Relaxed structures from a DFT study of AlH2(Me-amd) adsorbed on Al/Ir-terminated IrAl(110)

They can include metastable forms and reference structures, such as a clean host or a free molecule. Learned potentials proposed many of the starting structures, and made any amorphous part.

A slab (Al33C4H11Ir32N2), relaxed in rev-vdW-DF2 with the first 32 atoms held:
82
Lattice="10.4141 0 0 -3.4714 9.8185 0 0 0 25" pbc="T T F"
Ir 0.868 1.227 6
Al 3.471 1.227 6
Ir 6.075 1.227 6
Al 8.678 1.227 6
Al 0 3.682 6
Ir 2.603 3.682 6
Al 5.207 3.682 6
Ir 7.81 3.682 6
Ir -0.868 6.136 6
Al 1.736 6.136 6
Ir 4.339 6.136 6
Al 6.943 6.136 6
Al -1.736 8.591 6
Ir 0.868 8.591 6
Al 3.471 8.591 6
Ir 6.075 8.591 6
Al 0 0 8.126
Ir 2.603 0 8.126
Al 5.207 0 8.126
Ir 7.81 0 8.126
Ir -0.868 2.455 8.126
Al 1.736 2.455 8.126
Ir 4.339 2.455 8.126
Al 6.943 2.455 8.126
Al -1.736 4.909 8.126
Ir 0.868 4.909 8.126
Al 3.471 4.909 8.126
Ir 6.075 4.909 8.126
Ir -2.603 7.364 8.126
Al 0 7.364 8.126
Ir 2.603 7.364 8.126
Al 5.207 7.364 8.126
Ir 6.116 1.194 10.23
Ir 0.831 1.26 10.224
Ir 2.599 3.686 10.196
Ir 7.855 3.654 10.231
Ir -0.871 6.137 10.2
Ir 4.334 6.139 10.196
Ir 0.866 8.593 10.2
Ir 6.032 8.615 10.223
Al 3.472 1.228 10.264
Al 8.68 1.226 10.293
Al 0.013 3.709 10.284
Al 5.206 3.682 10.274
Al 1.731 6.139 10.261
Al 6.942 6.135 10.265
Al -1.737 8.592 10.275
Al 3.45 8.569 10.283
Ir 2.604 0.02 12.277
Ir 4.313 2.453 12.277
Ir 6.068 4.933 12.277
Ir 0.884 4.954 12.285
Ir 2.566 7.333 12.284
Ir 7.791 7.356 12.277
Al 6.859 2.513 12.403
Al -3.418 9.781 12.392
Ir -0.875 2.503 12.47
Al 1.757 2.475 12.48
Al 3.479 4.904 12.547
Al -1.747 4.953 12.517
Al 5.195 7.336 12.478
Al -0.032 7.386 12.547
Al 1.69 9.815 12.517
Ir 4.288 9.808 12.465
H -0.347 2.638 14.021
H 4.35 9.25 14.009
Al 8.579 1.293 14.403
H 6.034 3.161 15.585
H -2.803 9.231 15.634
N 9.439 0.632 15.991
N 7.661 1.923 15.959
C 6.548 2.707 16.444
C -3.373 9.618 16.49
C 8.523 1.257 16.74
H 5.81 2.089 16.986
H 0.798 0.363 17.13
H 6.875 3.523 17.111
H 6.665 8.75 17.058
C 8.447 1.233 18.232
H 7.449 0.901 18.553
H 8.593 2.249 18.63
H 9.204 0.57 18.666

A slab (Al33C4H11Ir32N2), relaxed in rev-vdW-DF2 with the first 32 atoms held:
82
Lattice="10.4141 0 0 -3.4714 9.8185 0 0 0 25" pbc="T T F"
Ir 0.868 1.227 6
Al 3.471 1.227 6
Ir 6.075 1.227 6
Al 8.678 1.227 6
Al 0 3.682 6
Ir 2.603 3.682 6
Al 5.207 3.682 6
Ir 7.81 3.682 6
Ir -0.868 6.136 6
Al 1.736 6.136 6
Ir 4.339 6.136 6
Al 6.943 6.136 6
Al -1.736 8.591 6
Ir 0.868 8.591 6
Al 3.471 8.591 6
Ir 6.075 8.591 6
Al 0 0 8.126
Ir 2.603 0 8.126
Al 5.207 0 8.126
Ir 7.81 0 8.126
Ir -0.868 2.455 8.126
Al 1.736 2.455 8.126
Ir 4.339 2.455 8.126
Al 6.943 2.455 8.126
Al -1.736 4.909 8.126
Ir 0.868 4.909 8.126
Al 3.471 4.909 8.126
Ir 6.075 4.909 8.126
Ir -2.603 7.364 8.126
Al 0 7.364 8.126
Ir 2.603 7.364 8.126
Al 5.207 7.364 8.126
Ir 0.909 1.194 10.231
Ir 6.038 1.259 10.223
Ir 2.648 3.655 10.23
Ir 7.806 3.686 10.196
Ir -0.873 6.14 10.196
Ir 4.336 6.137 10.2
Ir 0.825 8.616 10.224
Ir 6.073 8.594 10.2
Al 3.473 1.226 10.293
Al 8.679 1.229 10.264
Al -0.001 3.683 10.274
Al 5.221 3.71 10.283
Al 1.735 6.136 10.264
Al 6.939 6.14 10.261
Al -1.757 8.57 10.284
Al 3.47 8.592 10.275
Ir 7.811 0.021 12.277
Ir 9.52 2.453 12.277
Ir 0.86 4.935 12.277
Ir 6.091 4.955 12.284
Ir 7.773 7.334 12.285
Ir 2.584 7.357 12.277
Al 1.653 2.514 12.401
Al 1.788 9.782 12.394
Ir 4.331 2.507 12.465
Al 6.964 2.475 12.478
Al -1.728 4.904 12.547
Al 3.46 4.953 12.517
Al -0.013 7.337 12.48
Al 5.175 7.387 12.547
Ir -0.917 9.81 12.47
Al 6.898 9.815 12.517
H 4.881 2.631 14.008
H -0.86 9.262 14.019
Al 3.372 1.302 14.403
H 0.805 3.141 15.537
H 2.477 9.343 15.682
N 4.271 0.714 15.993
N 2.477 1.982 15.956
C 1.378 2.805 16.413
C 1.934 9.806 16.517
C 3.388 1.39 16.739
H 1.726 3.705 16.948
H 6.112 0.648 17.051
H 0.687 2.248 17.07
H 1.627 9 17.207
C 3.443 1.469 18.23
H 4.378 1.958 18.543
H 2.596 2.03 18.638
H 3.447 0.457 18.661

A slab (Al33C4H11Ir32N2), relaxed in rev-vdW-DF2 with the first 32 atoms held:
82
Lattice="10.4141 0 0 -3.4714 9.8185 0 0 0 25" pbc="T T F"
Ir 0.868 1.227 6
Al 3.471 1.227 6
Ir 6.075 1.227 6
Al 8.678 1.227 6
Al 0 3.682 6
Ir 2.603 3.682 6
Al 5.207 3.682 6
Ir 7.81 3.682 6
Ir -0.868 6.136 6
Al 1.736 6.136 6
Ir 4.339 6.136 6
Al 6.943 6.136 6
Al -1.736 8.591 6
Ir 0.868 8.591 6
Al 3.471 8.591 6
Ir 6.075 8.591 6
Al 0 0 8.126
Ir 2.603 0 8.126
Al 5.207 0 8.126
Ir 7.81 0 8.126
Ir -0.868 2.455 8.126
Al 1.736 2.455 8.126
Ir 4.339 2.455 8.126
Al 6.943 2.455 8.126
Al -1.736 4.909 8.126
Ir 0.868 4.909 8.126
Al 3.471 4.909 8.126
Ir 6.075 4.909 8.126
Ir -2.603 7.364 8.126
Al 0 7.364 8.126
Ir 2.603 7.364 8.126
Al 5.207 7.364 8.126
Ir 0.918 1.196 10.218
Ir 6.09 1.235 10.188
Al 8.712 1.225 10.23
Ir 2.567 3.708 10.226
Ir 7.822 3.667 10.19
Ir -0.834 6.102 10.224
Al 6.926 6.116 10.231
Ir 4.293 6.167 10.242
Ir 6.087 8.582 10.181
Al 3.477 1.223 10.302
Al 0.004 3.644 10.268
Al 5.202 3.694 10.251
Al 1.738 6.15 10.326
Al -1.72 8.582 10.297
Ir 0.892 8.577 10.254
Al 3.483 8.609 10.266
Ir 7.926 0.018 12.228
Ir 7.736 7.286 12.234
Ir 9.557 2.389 12.262
Ir 4.381 2.504 12.267
Ir 6.087 4.903 12.264
Al 5.305 0.165 12.406
Ir 0.912 4.798 12.43
Al 8.654 4.829 12.439
Ir 2.649 7.389 12.422
Ir -0.812 9.752 12.385
Al 1.782 2.371 12.505
Al 6.978 2.475 12.543
Al 3.531 4.915 12.496
Al -0.146 7.257 12.461
Al 5.207 7.349 12.549
Al -3.398 9.776 12.521
H 0.38 4.71 13.989
N 1.792 8.912 13.956
C 0.316 8.878 14.224
Al 1.562 6.257 14.421
N 0.021 7.445 14.449
H 3.697 9.152 14.793
H -2.063 7.596 14.895
C 2.655 9.132 15.139
H 3.736 0.983 15.207
H -1.309 6.03 15.259
C -1.141 7.118 15.28
C -0.091 9.778 15.383
H -1.184 9.817 15.464
H 5.902 0.284 15.608
H 2.157 5.858 15.844
H 2.546 8.336 15.895
H -0.983 7.42 16.328
H 0.314 9.408 16.343

A slab (Al33C4H11Ir32N2), relaxed in rev-vdW-DF2 with the first 32 atoms held:
82
Lattice="10.4141 0 0 -3.4714 9.8185 0 0 0 25" pbc="T T F"
Ir 0.868 1.227 6
Al 3.471 1.227 6
Ir 6.075 1.227 6
Al 8.678 1.227 6
Al 0 3.682 6
Ir 2.603 3.682 6
Al 5.207 3.682 6
Ir 7.81 3.682 6
Ir -0.868 6.136 6
Al 1.736 6.136 6
Ir 4.339 6.136 6
Al 6.943 6.136 6
Al -1.736 8.591 6
Ir 0.868 8.591 6
Al 3.471 8.591 6
Ir 6.075 8.591 6
Al 0 0 8.126
Ir 2.603 0 8.126
Al 5.207 0 8.126
Ir 7.81 0 8.126
Ir -0.868 2.455 8.126
Al 1.736 2.455 8.126
Ir 4.339 2.455 8.126
Al 6.943 2.455 8.126
Al -1.736 4.909 8.126
Ir 0.868 4.909 8.126
Al 3.471 4.909 8.126
Ir 6.075 4.909 8.126
Ir -2.603 7.364 8.126
Al 0 7.364 8.126
Ir 2.603 7.364 8.126
Al 5.207 7.364 8.126
Ir 6.116 1.194 10.231
Ir 0.831 1.259 10.224
Ir 2.599 3.686 10.196
Ir 7.855 3.654 10.231
Ir -0.871 6.137 10.2
Ir 4.334 6.14 10.196
Ir 0.866 8.594 10.2
Ir 6.032 8.615 10.224
Al 3.472 1.228 10.264
Al 8.68 1.226 10.292
Al 0.014 3.709 10.284
Al 5.206 3.682 10.274
Al 1.731 6.139 10.261
Al 6.942 6.135 10.264
Al -1.737 8.592 10.275
Al 3.45 8.569 10.284
Ir 2.604 0.021 12.277
Ir 4.314 2.453 12.277
Ir 6.068 4.934 12.277
Ir 0.884 4.954 12.285
Ir 2.566 7.333 12.285
Ir 7.791 7.356 12.277
Al 6.86 2.513 12.404
Al -3.418 9.781 12.392
Ir -0.875 2.505 12.467
Al 1.758 2.475 12.479
Al 3.479 4.904 12.547
Al -1.747 4.953 12.517
Al 5.195 7.336 12.479
Al -0.032 7.386 12.547
Al 1.691 9.814 12.516
Ir 4.289 9.808 12.467
H -0.338 2.638 14.015
H 4.341 9.259 14.016
Al 8.584 1.294 14.403
H 5.994 3.094 15.591
H -2.725 9.327 15.627
N 9.476 0.671 15.988
N 7.674 1.928 15.962
C 6.557 2.705 16.45
C -3.295 9.711 16.485
C 8.569 1.304 16.741
H 0.866 0.498 17.098
H 5.864 2.096 17.059
H 6.885 3.568 17.056
H 6.788 8.843 17.08
C 8.533 1.329 18.234
H 7.578 0.915 18.593
H 8.589 2.367 18.593
H 9.357 0.754 18.67
